Relaxed structures: amorphous Zn58In23W19 oxide

A learned potential made each cell by melting and quenching, and DFT then relaxed it at 0 K.

A cell of the glass, with its volume free (In10O59W7Zn23), relaxed in r2SCAN+rVV10:
99
Lattice="10.8366 0 0 0 10.8366 0 0 0 10.8366" pbc="T T T"
O 0.485 3.168 0.029
O 8.079 2.799 0.178
O 9.104 5.416 0.213
O 9.592 9.313 0.361
W 6.298 1.779 0.486
O 3.543 5.926 0.454
O 4.807 0.798 0.76
O 1.937 7.955 0.896
Zn 9.709 2.13 1.074
O 0.815 5.449 1.382
O 7.073 9.902 1.52
W 2.349 6.296 1.709
In 4.801 9.75 1.769
Zn 6.645 6.764 1.883
O 8.605 7.582 1.889
W 8.736 9.593 2.05
O 9.395 0.501 2.174
O 6.648 1.986 2.32
In 9.482 5.527 2.27
Zn 1.47 9.171 2.388
O 9.898 3.379 2.59
O 7.474 5.218 2.617
O 2.98 10.267 2.705
O 5.427 7.955 2.817
O 3.294 5.349 3.059
O 10.552 9.166 3.121
O 2.087 7.473 3.35
O 0.88 1.708 3.524
O 5.646 10.776 3.654
Zn 2.692 0.903 3.825
Zn 10.61 0.151 3.857
O 4.178 2.477 3.894
O 8.174 9.423 3.887
W 5.832 1.717 4.058
O 10.671 5.248 4.094
W 0.053 3.29 4.156
In 4.056 7.234 4.246
Zn 7.066 4.924 4.353
Zn 6.411 8.994 4.578
O 7.048 2.933 4.694
In 3.641 4.382 4.945
Zn 1.064 6.622 4.886
O 1.65 3.669 5.05
O 5.34 5.608 5.087
Zn 9.485 8.634 5.112
O 9.848 2.731 5.444
O 4.648 8.799 5.494
O 10.539 10.393 5.723
O 2.551 0.742 5.766
O 5.758 1.231 5.849
O 2.783 6.428 5.854
O 7.615 8.089 6.048
O 7.885 5.03 6.088
O 10.502 7.278 6.078
In 4.34 10.715 6.521
Zn 2.116 2.473 6.645
Zn 9.294 0.448 6.747
Zn 7.47 3.205 6.695
Zn 6.153 5.67 6.931
O 3.495 3.809 6.98
In 9.623 5.456 7.035
Zn 1.379 10.433 7.085
Zn 3.792 7.879 7.157
O 6.172 9.902 7.516
O 8.105 1.616 7.552
Zn 2.454 5.407 7.646
O 0.638 4.859 7.831
O 3.144 9.628 7.81
O 0.991 1.553 7.939
O 5.699 7.269 7.904
Zn 10.477 7.985 7.894
W 7.323 8.529 7.862
O 8.868 9.686 7.954
O 6.21 4.086 8.128
Zn 6.483 0.828 8.275
O 8.599 6.96 8.254
O 4.577 1.129 8.404
Zn 4.53 3.101 8.583
O 0.69 9.411 8.63
O 9.047 4.13 8.693
O 3.055 6.908 8.758
Zn 8.941 2.258 9.214
O 2.684 3.101 9.445
Zn 10.026 10.2 9.576
Zn 3.829 10.54 9.571
W 1.359 1.936 9.734
O 0.033 7.039 9.669
Zn 1.739 8.085 9.739
O 7.216 8.535 9.7
In 10.807 4.954 9.874
In 4.836 7.164 9.943
O 10.279 1.17 10.037
In 7.339 4.563 9.985
O 7.069 0.676 10.118
O 2.158 0.535 10.446
O 5.523 3.194 10.549
In 8.84 7.422 10.486
O 4.346 9.035 10.667
O 6.445 6.236 10.826

A cell of the glass, with its volume free (In8O59W8Zn23), relaxed in r2SCAN+rVV10:
98
Lattice="10.8727 0 0 0 10.8727 0 0 0 10.8727" pbc="T T T"
W 7.946 2.383 0.07
O 3.901 7.5 0.172
O 6.254 1.97 0.377
O 2.457 9.737 0.583
Zn 10.653 1.532 0.905
O 4.967 4.991 0.948
Zn 1.628 3.617 1.072
O 0.279 8.313 1.057
Zn 4.791 8.948 1.143
O 8.25 3.814 1.322
O 8.783 1.196 1.392
O 2.548 5.368 1.453
O 8.514 8.354 1.542
O 10.068 5.907 1.666
O 4.738 10.775 1.743
O 3.291 2.746 1.957
W 1.534 9.335 2.037
O 0.303 2.891 2.22
W 4.316 4.115 2.414
O 0.814 0.056 2.473
W 9.698 7.5 2.514
O 5.191 7.653 2.536
Zn 9.711 4.115 2.678
O 5.787 3.363 3.112
O 2.883 8.822 3.076
Zn 8.589 0.538 3.173
Zn 5.52 0.372 3.302
O 0.376 8.153 3.47
Zn 0.656 1.604 3.65
O 8.762 6.724 3.81
O 9.018 9.498 3.76
O 3.683 4.858 3.939
W 4.726 8.068 4.206
O 6.998 1.052 4.259
O 9.025 3.849 4.503
O 9.882 0.877 4.63
O 0.478 5.352 4.573
O 5.135 9.76 4.572
Zn 1.458 6.979 4.697
In 7.068 3.159 4.763
O 5.957 7.135 5.051
O 3.258 7.44 5.176
O 1.183 2.411 5.262
W 9.82 9.662 5.394
Zn 4.304 3.944 5.591
In 9.579 5.773 5.554
O 0.73 9.983 5.712
O 4.508 1.971 5.795
Zn 1.502 4.243 5.794
O 9.755 7.982 5.959
In 9.904 2.51 6.07
Zn 7.189 0.481 6.175
O 6.078 4.4 6.179
Zn 1.502 0.963 6.482
O 7.862 2.307 6.601
Zn 6.591 6.272 6.629
O 8.783 10.352 6.711
O 3.066 10.701 6.747
O 1.31 6.971 6.788
O 3.073 4.631 6.891
O 8.367 5.633 7.146
Zn 3.364 6.469 7.088
In 1.978 8.917 7.159
O 0.124 4.086 7.328
O 5.755 10.847 7.341
W 4.283 1.148 7.414
O 10.747 1.319 7.59
Zn 6.918 3.478 7.84
O 6.681 7.735 7.855
O 2.603 2.002 7.998
O 3.695 8.08 7.955
Zn 0.521 5.847 8.118
O 5.149 2.53 8.356
Zn 8.438 7.232 8.47
Zn 3.546 3.702 8.643
In 5.34 9.087 8.575
O 0.899 9.516 8.828
In 9.911 10.771 8.871
In 0.65 2.775 9.003
O 4.038 0.09 9.267
O 10.085 6.467 9.324
O 4.381 5.374 9.35
O 9.123 8.99 9.494
O 8.412 1.231 9.614
O 7.416 3.853 9.679
O 1.769 6.566 9.716
Zn 2.183 10.735 9.778
Zn 0.07 8.112 9.973
O 2.161 3.889 10.096
O 0.611 0.941 10.203
Zn 6.15 5.323 10.276
O 10.022 3.282 10.42
O 7.56 6.558 10.394
O 6.026 9.469 10.504
In 9.136 5.189 10.655
W 3.15 5.968 10.665
Zn 7.66 8.524 10.7
Zn 5.147 0.466 10.825

A cell of the glass, with its volume free (In10O59W7Zn23), relaxed in r2SCAN+rVV10:
99
Lattice="10.9401 0 0 0 10.9401 0 0 0 10.9401" pbc="T T T"
Zn 4.289 4.424 0.232
Zn 2.77 7.792 0.477
O 2.68 3.384 0.664
O 9.202 7.807 0.749
O 0.938 8.297 0.926
O 3.874 0.552 1.27
Zn 9.846 3.645 1.296
O 3.602 6.058 1.31
W 10.646 6.883 1.268
O 10.561 0.608 1.427
In 1.62 1.641 1.378
O 6.435 7.849 1.735
O 8.189 10.165 2.003
O 8.426 2.685 2.09
O 9.656 5.494 2.109
Zn 0.419 9.913 2.055
In 2.317 4.611 2.353
Zn 8.992 0.928 2.509
O 3.237 8.743 2.509
O 0.682 3.203 2.581
O 1.083 6.222 2.639
In 4.756 6.993 2.785
O 5.499 9.952 2.817
W 3.77 10.615 2.778
O 1.908 0.128 2.956
W 7.255 9.069 3.042
O 5.847 5.178 3.345
O 0.061 8.597 3.403
O 8.518 7.859 3.615
O 3.638 3.654 3.66
Zn 8.123 3.103 3.901
Zn 10.359 5.389 3.911
In 1.847 7.694 4.031
O 4.241 0.852 4.188
Zn 0.034 2.506 4.251
O 6.063 7.764 4.306
O 9.397 1.542 4.517
O 3.515 6.579 4.463
O 7.259 10.148 4.583
O 6.357 2.865 4.691
W 5.133 4.133 4.737
In 7.5 6.22 4.749
O 8.814 4.655 4.776
Zn 2.954 2.166 5.023
O 0.33 6.4 5.251
In 10.147 8.261 5.292
O 3.743 9.5 5.308
Zn 5.459 10.595 5.309
O 1.259 3.23 5.529
O 5.749 5.486 5.908
In 4.768 7.538 5.923
O 1.325 8.791 5.876
O 2.026 0.649 6.064
O 4.132 3.343 6.162
O 8.393 7.43 6.257
Zn 9.283 1.007 6.381
Zn 1.069 5.034 6.405
Zn 7.775 9.353 6.446
O 9.589 9.974 6.425
W 2.506 9.96 6.707
O 5.959 9.232 6.814
O 2.81 5.768 7.034
O 7.406 0.958 7.226
Zn 1.012 2.185 7.181
O 3.589 8.178 7.57
O 10.216 1.89 7.881
Zn 3.892 3.306 8.029
O 3.874 10.717 7.957
Zn 8.37 6.824 8.107
O 0.464 4.695 8.238
Zn 10.454 9.61 8.164
O 1.382 9.968 8.181
O 8.288 4.962 8.488
O 5.295 6.244 8.464
W 3.452 6.456 8.541
O 2.331 2.364 8.562
O 5.701 2.804 8.719
Zn 9.712 3.706 8.695
O 9.953 7.815 8.725
In 5.277 9.258 8.784
W 6.899 1.423 8.877
Zn 6.531 4.649 9.02
Zn 0.271 6.466 8.966
Zn 2.642 0.539 9.219
O 3.376 4.731 9.395
O 7.156 8.097 9.361
O 9.233 10.507 9.419
O 2.067 7.084 9.55
O 6.147 0.045 9.715
O 8.201 2.135 9.822
Zn 1.538 3.734 9.82
In 10.322 1.081 10.197
Zn 8.764 8.863 10.177
O 4.371 8.018 10.252
O 10.683 3.136 10.543
O 1.426 0.556 10.586
In 6.153 6.989 10.79
O 6.074 4.954 10.883
O 0.17 5.848 10.868

A cell of the glass, with its volume free (In8O59W8Zn23), relaxed in r2SCAN+rVV10:
98
Lattice="10.7844 0 0 0 10.7844 0 0 0 10.7844" pbc="T T T"
O 3.407 4.629 0.071
O 1.669 6.943 0.119
O 9.306 2.079 0.27
In 3.84 10.273 0.267
O 7.866 5.288 0.633
O 9.965 9.589 0.602
Zn 8.412 0.063 0.737
W 8.573 6.897 0.737
O 4.446 1.524 1.033
In 7.66 3.192 1.022
Zn 3.273 6.385 1.057
O 1.904 10.107 1.075
Zn 3.333 3.033 1.174
O 7.433 8.1 1.391
In 0.738 8.293 1.472
Zn 10.599 2.379 1.657
O 5.043 6.363 1.935
O 9.963 6.636 1.895
Zn 5.572 8.181 1.941
O 7.422 1.267 2.001
O 4.929 9.882 1.991
O 1.666 2.451 2.089
Zn 2.076 0.569 2.542
O 6.293 3.843 2.562
Zn 5.521 0.85 2.66
O 9.244 3.547 2.653
O 2.326 7.432 2.678
O 3.582 4.349 2.816
O 10.246 0.825 2.94
W 5.216 5.02 3.307
Zn 9.994 5.171 3.305
O 10.503 8.724 3.348
Zn 1.934 3.549 3.642
O 1.157 5.32 3.655
O 3.661 0.972 3.803
In 8.304 1.984 3.823
O 6.803 6.231 3.941
W 10.309 10.254 4.192
O 6.325 1.475 4.431
W 2.352 6.593 4.352
O 4.166 6.676 4.373
O 1.401 10.771 4.392
O 8.518 10.479 4.47
O 6.109 8.903 4.844
O 5.099 4.336 4.998
O 1.958 2.585 5.246
O 9.905 5.268 5.333
O 1.449 7.815 5.316
O 7.673 3.754 5.411
W 6.811 7.354 5.355
Zn 6.81 10.609 5.37
W 2.901 0.944 5.451
O 9.575 2.188 5.537
O 8.492 7.674 5.793
O 2.567 5.37 5.861
Zn 10.322 7.058 6.097
O 10.477 9.863 6.052
In 5.999 2.672 6.185
O 3.444 10.025 6.21
O 4.135 1.75 6.501
W 9.161 3.945 6.455
Zn 4.359 5.329 6.643
O 5.876 6.704 6.737
Zn 10.492 1.037 6.764
Zn 1.839 3.842 6.766
O 1.618 0.795 7.043
In 1.538 9.318 6.954
O 6.579 0.728 7.061
O 0.032 3.487 7.309
Zn 4.877 10.626 7.606
O 5.494 4.096 7.678
O 8.663 5.34 7.654
O 0.47 7.266 7.742
O 8.336 2.902 7.995
O 5.792 8.952 8.08
O 3.632 6.787 8.253
Zn 7.917 0.756 8.46
O 2.742 3.588 8.459
O 9.857 0.616 8.55
Zn 2.568 1.622 8.67
Zn 7.146 4.487 8.736
Zn 10.096 6.086 8.799
W 5.16 7.531 8.931
O 1.849 9.411 9.002
Zn 1.867 7.446 9.11
O 4.144 0.581 9.246
In 10.19 2.694 9.274
Zn 4.518 3.967 9.363
O 6.351 6.316 9.409
Zn 1.739 4.534 9.938
O 10.679 4.639 9.923
O 9.141 7.359 9.915
O 1.185 1.729 10.036
O 7.12 0.196 10.09
In 0.422 10.566 10.054
O 6.284 3.333 10.185
Zn 5.725 1.458 10.267
O 4.509 8.204 10.489

A cell of the glass, with its volume free (In10O62W8Zn23), relaxed in r2SCAN+rVV10:
103
Lattice="10.9771 0 0 0 10.9771 0 0 0 10.9771" pbc="T T T"
O 1.16 1.751 0.157
Zn 7.804 3.445 0.222
O 3.443 4.409 0.157
O 5.695 6.802 0.35
O 10.668 7.151 0.322
O 0.951 4.795 0.37
O 5.82 10.235 0.39
O 9.493 0.49 0.486
O 7.97 8.745 0.566
W 10.466 1.935 0.811
O 8.512 5.402 0.757
Zn 7.634 0.055 0.931
O 3.863 1.694 0.864
O 2.684 7.01 0.937
O 6.121 4.099 1.076
In 1.147 8.465 1.07
O 2.587 10.079 1.225
W 2.454 5.14 1.492
In 10.311 5.432 1.731
Zn 6.834 5.792 1.671
Zn 4.421 7.307 1.76
Zn 4.426 10.031 1.782
Zn 2.227 0.98 1.929
Zn 5.295 2.527 1.902
O 7.205 1.802 2.021
O 10.032 3.297 2.136
Zn 7.254 8.734 2.395
O 0.112 0.968 2.54
O 2.069 3.801 2.633
O 3.985 5.607 2.67
O 1.022 6.207 2.716
Zn 8.221 3.217 2.922
O 5.296 8.593 2.905
O 5.033 0.399 2.995
O 0.186 8.65 2.966
O 8.272 10.233 2.974
O 7.529 6.937 3.071
Zn 10.171 10.295 3.24
Zn 7.407 0.723 3.762
O 2.601 1.383 3.827
O 4.616 2.966 3.814
O 9.534 5.63 3.944
O 7.052 4.437 4.078
O 2.78 7.848 4.05
W 1.067 7.48 4.218
Zn 10.716 1.784 4.306
In 4.886 4.912 4.425
W 4.342 1.146 4.504
O 8.797 2.109 4.467
Zn 2.217 3.326 4.507
W 7.937 6.206 4.729
In 4.726 8.397 4.958
O 6.19 1.307 5.135
O 10.678 10.887 5.146
O 5.979 6.536 5.186
O 4.015 10.377 5.182
O 0.891 6.014 5.357
O 0.569 3.033 5.502
O 0.546 8.552 5.563
In 7.447 2.975 5.741
O 3.238 4.6 5.76
Zn 10.498 4.677 5.756
O 8.35 7.604 5.77
O 8.476 4.934 6.23
O 3.7 1.703 6.297
O 3.67 7.404 6.607
Zn 2.252 6.083 6.772
W 0.221 10.239 6.784
O 5.39 9.092 6.926
O 5.942 3.498 7.061
O 1.953 10.03 7.186
In 4.033 10.806 7.325
In 3.881 3.502 7.431
Zn 0.607 2.586 7.491
O 10.959 0.808 7.648
Zn 8.309 8.017 7.667
O 10.059 9.121 7.729
O 8.227 2.495 7.756
O 5.947 0.78 7.929
O 10.732 4.307 7.874
W 4.803 7.661 8.095
In 8.828 4.726 8.387
O 4.618 5.842 8.456
O 1.578 6.407 8.516
W 6.598 2.294 8.587
O 2.151 3.231 8.613
O 6.609 7.809 8.681
O 9.185 6.766 8.915
In 0.138 7.684 9.164
O 3.54 0.489 9.258
O 4.873 2.993 9.291
O 3.926 8.567 9.322
O 7.158 4.243 9.429
Zn 1.091 4.745 9.371
O 0.886 9.308 10.139
Zn 2.496 10.19 10.096
Zn 2.931 2.426 10.244
O 6.963 1.651 10.276
In 5.305 4.968 10.259
Zn 5.029 0.773 10.517
O 9.653 3.011 10.563
Zn 6.319 8.53 10.553
Zn 8.763 7.181 10.865

A cell of the glass, with its volume free (In10O60W7Zn24), relaxed in r2SCAN+rVV10:
101
Lattice="10.9716 0 0 0 10.9716 0 0 0 10.9716" pbc="T T T"
Zn 8.641 0.603 0.051
O 0.901 1.073 0.212
O 9.869 9.977 0.297
O 5.937 3.25 0.446
O 3.071 2.529 0.523
Zn 9.415 3.588 0.512
O 7.213 10.581 0.79
Zn 5.997 7.237 1.07
O 4.045 7.783 1.125
O 1.367 9.188 1.204
O 0.273 3.565 1.321
In 8.507 8.788 1.405
O 4.515 10.903 1.384
Zn 4.63 1.867 1.46
W 1.502 2.275 1.517
Zn 3.242 9.49 1.673
O 9.799 7.063 1.828
Zn 10.908 10.485 1.899
O 8.825 1.723 2.049
O 8.309 4.27 2.006
In 0.804 7.436 2.109
O 2.024 5.84 2.269
Zn 3.826 6.152 2.313
Zn 6.306 4.107 2.353
O 6.699 8.506 2.503
Zn 6.098 10.365 2.464
O 5.673 5.907 2.621
O 0.915 0.93 2.732
O 5.177 2.721 3.016
O 2.301 3.059 3.027
Zn 8.993 5.802 3.006
O 9.509 9.717 3.121
Zn 1.064 4.624 3.337
W 8.907 2.822 3.457
O 3.052 9.643 3.665
O 10.178 4.112 3.837
Zn 6.588 7.188 3.902
O 0.862 7.974 4.124
O 6.512 0.07 4.199
O 7.411 3.236 4.315
Zn 8.515 10.863 4.348
O 8.373 6.798 4.504
Zn 0.53 1.006 4.638
O 9.577 1.552 4.619
Zn 9.762 8.347 4.564
In 5.737 1.932 4.834
Zn 2.939 3.644 5.004
W 2.085 9.223 5.09
O 1.321 4.978 5.226
O 4.051 5.331 5.26
O 5.361 8.036 5.281
O 0.524 10.19 5.312
O 1.384 2.343 5.636
Zn 6.34 9.693 5.693
O 8.297 9.601 5.808
O 4.123 2.402 5.936
Zn 0.964 6.681 6.048
O 2.68 7.723 5.981
In 10.931 3.767 6.264
W 4.792 6.569 6.3
O 10.297 7.647 6.36
O 2.91 10.341 6.364
O 7.048 1.535 6.521
Zn 8.522 6.438 6.518
Zn 2.693 1.353 6.635
O 6.413 5.937 6.573
O 9.174 4.675 6.857
O 5.465 10.537 7.202
In 9.503 9.289 7.449
O 10.251 2.305 7.591
O 0.941 5.569 7.782
O 4.201 6.764 7.981
W 6.526 0.883 8.11
O 8.298 7.682 8.197
In 3.642 10.259 8.4
O 2.337 1.085 8.54
In 8.743 3.453 8.487
O 10.829 10.315 8.591
O 7.825 10.81 8.743
O 6.81 2.561 8.935
O 4.418 3.785 8.897
In 0.238 1.383 9.152
Zn 6.84 8.302 9.158
O 5.011 0.787 9.334
O 7.376 4.977 9.325
O 2.457 8.928 9.41
Zn 3.053 2.575 9.52
O 1.21 3.541 9.549
W 0.775 5.341 9.519
O 5.165 8.96 9.585
W 5.809 4.243 9.92
Zn 8.888 6.569 9.851
O 10.869 7.106 9.934
O 9.915 4.822 9.971
In 3.733 7.378 10.001
O 9.351 2.139 10.194
In 0.532 9.113 10.153
O 2.243 5.934 10.351
O 5.187 5.802 10.62
Zn 5.592 10.476 10.751
O 7.558 7.563 10.9
